Relaxed structures from a DFT study of Ta(NMe2)5 adsorbed on Mo(110), with half a layer of O in threefold hollows (2×1)

They can include metastable forms and reference structures, such as a clean host or a free molecule. Learned potentials proposed many of the starting structures, and made any amorphous part.

A slab (C10H30Mo64N5O8Ta), relaxed in rev-vdW-DF2 with the first 32 atoms held:
118
Lattice="10.9054 0 0 -3.6351 10.2817 0 0 0 32.0416" pbc="T T F"
Mo 0.909 1.286 5.007
Mo 3.635 1.286 5.007
Mo 6.361 1.286 5.007
Mo 9.088 1.286 5.007
Mo 0 3.856 5.007
Mo 2.727 3.856 5.007
Mo 5.453 3.856 5.007
Mo 8.179 3.856 5.007
Mo -0.909 6.426 5.007
Mo 1.817 6.426 5.007
Mo 4.544 6.426 5.007
Mo 7.27 6.426 5.007
Mo -1.817 8.997 5.007
Mo 0.909 8.997 5.007
Mo 3.635 8.997 5.007
Mo 6.361 8.997 5.007
Mo 0 0 7.232
Mo 2.727 0 7.232
Mo 5.453 0 7.232
Mo 8.179 0 7.232
Mo -0.909 2.57 7.232
Mo 1.817 2.57 7.232
Mo 4.544 2.57 7.232
Mo 7.27 2.57 7.232
Mo -1.817 5.141 7.232
Mo 0.909 5.141 7.232
Mo 3.635 5.141 7.232
Mo 6.361 5.141 7.232
Mo -2.727 7.711 7.232
Mo 0 7.711 7.232
Mo 2.727 7.711 7.232
Mo 5.453 7.711 7.232
Mo 9.05 1.312 9.445
Mo 7.249 6.438 9.437
Mo 1.805 6.451 9.419
Mo 0.892 9.023 9.435
Mo 6.334 8.997 9.418
Mo 0.876 1.286 9.457
Mo 3.614 1.315 9.463
Mo 6.337 1.307 9.534
Mo 2.733 3.842 9.465
Mo 5.47 3.844 9.548
Mo 0.006 3.857 9.481
Mo 8.154 3.86 9.461
Mo -0.913 6.439 9.48
Mo 4.539 6.429 9.476
Mo -1.824 9.002 9.481
Mo 3.634 9.01 9.488
Mo 10.78 0.072 11.573
Mo 9.895 2.645 11.645
Mo 0.902 5.139 11.635
Mo 3.561 5.248 11.589
Mo 8.974 5.261 11.614
Mo 2.623 7.802 11.604
Mo 8.083 7.801 11.647
Mo 5.332 0.145 11.666
Mo 1.852 2.577 11.75
Mo 6.37 5.051 11.72
Mo 0.03 7.704 11.682
Mo 5.486 7.678 11.682
Mo 4.527 10.245 11.696
Mo -0.908 10.252 11.676
Mo 4.448 2.619 11.892
Mo 7.347 2.574 11.861
O 1.26 0.837 12.795
O 0.411 3.537 12.814
O -0.464 6.078 12.813
O 5.022 6.063 12.823
O -1.393 8.623 12.842
O 4.086 8.591 12.831
O 6.811 0.87 13.059
O 5.973 3.337 13.231
N 3.031 2.895 13.555
H 2.723 5.058 13.579
H -0.371 1.782 14.001
N 8.54 2.61 14.033
H 2.407 9.251 14.031
C 2.857 4.175 14.249
H 8.265 4.722 14.165
H 9.227 0.594 14.257
H 3.163 0.898 14.312
H -0.948 4.182 14.344
C 9.555 1.624 14.473
H 6.124 5.173 14.548
H 0.668 9.182 14.488
C 2.866 1.902 14.629
C 8.914 3.936 14.586
H 1.926 4.163 14.847
C 1.693 9.406 14.843
Ta 6.574 2.058 14.921
H 3.717 4.381 14.901
H 1.81 1.874 14.955
N 5.414 0.47 15.388
H 3.484 2.206 15.485
H 9.718 1.711 15.557
C 6 5.054 15.624
H 1.929 8.657 15.627
H 8.809 3.96 15.683
H 5.063 5.566 15.909
N 5.983 3.647 16.028
H 6.825 5.579 16.145
H 3.88 9.697 16.124
H 0.079 10.266 16.536
N 7.624 1.492 16.586
C 4.709 0.449 16.669
H 5.428 10.225 16.81
C 7.966 0.096 16.855
H 4.548 1.444 17.087
H 8.079 3.379 17.441
C 5.555 3.611 17.428
H 1.627 10.124 17.411
H 9.426 2.214 17.481
H 4.467 3.805 17.506
C 8.325 2.319 17.556
H 5.781 2.653 17.904
H 4.012 10.081 17.873
H 6.062 4.407 18.005
H 8.054 2.008 18.586

A slab (C10H30Mo64N5O8Ta), relaxed in vdW-DF2 with the first 32 atoms held:
118
Lattice="11.1831 0 0 -3.7277 10.5435 0 0 0 32.8576" pbc="T T F"
Mo 0.932 1.318 5.134
Mo 3.727 1.318 5.134
Mo 6.523 1.318 5.134
Mo 9.319 1.318 5.134
Mo 0 3.954 5.134
Mo 2.796 3.954 5.134
Mo 5.592 3.954 5.134
Mo 8.387 3.954 5.134
Mo -0.932 6.59 5.134
Mo 1.864 6.59 5.134
Mo 4.66 6.59 5.134
Mo 7.456 6.59 5.134
Mo -1.864 9.226 5.134
Mo 0.932 9.226 5.134
Mo 3.727 9.226 5.134
Mo 6.523 9.226 5.134
Mo 0 0 7.417
Mo 2.796 0 7.417
Mo 5.592 0 7.417
Mo 8.387 0 7.417
Mo -0.932 2.636 7.417
Mo 1.864 2.636 7.417
Mo 4.66 2.636 7.417
Mo 7.456 2.636 7.417
Mo -1.864 5.272 7.417
Mo 0.932 5.272 7.417
Mo 3.727 5.272 7.417
Mo 6.523 5.272 7.417
Mo -2.796 7.907 7.417
Mo 0 7.907 7.417
Mo 2.796 7.907 7.417
Mo 5.592 7.907 7.417
Mo 0.9 1.316 9.693
Mo 9.275 1.345 9.684
Mo 3.704 1.351 9.708
Mo 2.812 3.934 9.72
Mo 0.015 3.952 9.715
Mo 8.358 3.96 9.698
Mo -0.934 6.604 9.72
Mo 1.846 6.616 9.655
Mo 4.652 6.594 9.716
Mo 7.432 6.602 9.677
Mo -1.866 9.23 9.72
Mo 3.727 9.239 9.738
Mo 6.493 9.222 9.657
Mo 0.92 9.251 9.682
Mo 6.499 1.345 9.788
Mo 5.621 3.938 9.813
Mo 11.037 0.072 11.863
Mo 10.154 2.729 11.896
Mo 0.95 5.258 11.935
Mo 3.635 5.406 11.867
Mo 9.195 5.396 11.904
Mo 2.688 7.977 11.911
Mo 8.277 7.997 11.942
Mo 5.462 0.177 11.964
Mo 6.563 5.164 12.025
Mo 0.057 7.889 11.987
Mo 5.647 7.871 11.986
Mo -0.914 10.505 11.969
Mo 4.661 10.499 12.011
Mo 1.943 2.641 12.075
Mo 7.559 2.636 12.197
Mo 4.561 2.648 12.265
O 1.266 0.841 13.074
O 0.408 3.608 13.098
O -0.478 6.217 13.109
O 5.167 6.199 13.116
O -1.426 8.833 13.133
O 4.176 8.796 13.132
O 7.001 0.89 13.404
O 6.115 3.362 13.6
N 3.094 2.89 13.983
H 3.107 5.057 14.121
H -0.452 1.895 14.464
H 2.586 9.493 14.522
N 8.724 2.673 14.575
H 9.478 0.671 14.723
H 3.146 0.857 14.688
C 2.908 4.168 14.724
H -1.038 4.27 14.731
H 8.456 4.793 14.72
H 0.848 9.342 14.903
C 9.787 1.691 14.963
C 2.857 1.846 15.023
H 6.194 5.196 14.965
C 9.141 4.026 15.078
H 1.876 4.252 15.088
H 1.796 1.824 15.299
C 1.838 9.614 15.292
Ta 6.737 2.078 15.386
H 3.591 4.206 15.575
N 5.557 0.448 15.824
H 3.433 2.101 15.91
H 9.98 1.742 16.037
C 6.046 5.102 16.03
H 2.072 8.898 16.094
H 9.153 4.06 16.172
H 5.085 5.568 16.275
N 6.077 3.683 16.469
H 6.829 5.663 16.558
H 3.972 9.948 16.7
H 0.113 10.444 16.939
C 4.803 0.402 17.101
N 7.768 1.503 17.104
C 8.114 0.099 17.425
H 5.477 10.505 17.425
H 4.595 1.387 17.501
H 8.24 3.418 17.908
C 5.624 3.656 17.883
H 4.548 3.866 17.94
H 1.626 10.371 17.857
H 9.557 2.244 18.029
C 8.466 2.369 18.074
H 5.823 2.7 18.353
H 4.029 10.37 18.428
H 6.137 4.436 18.458
H 8.161 2.106 19.098
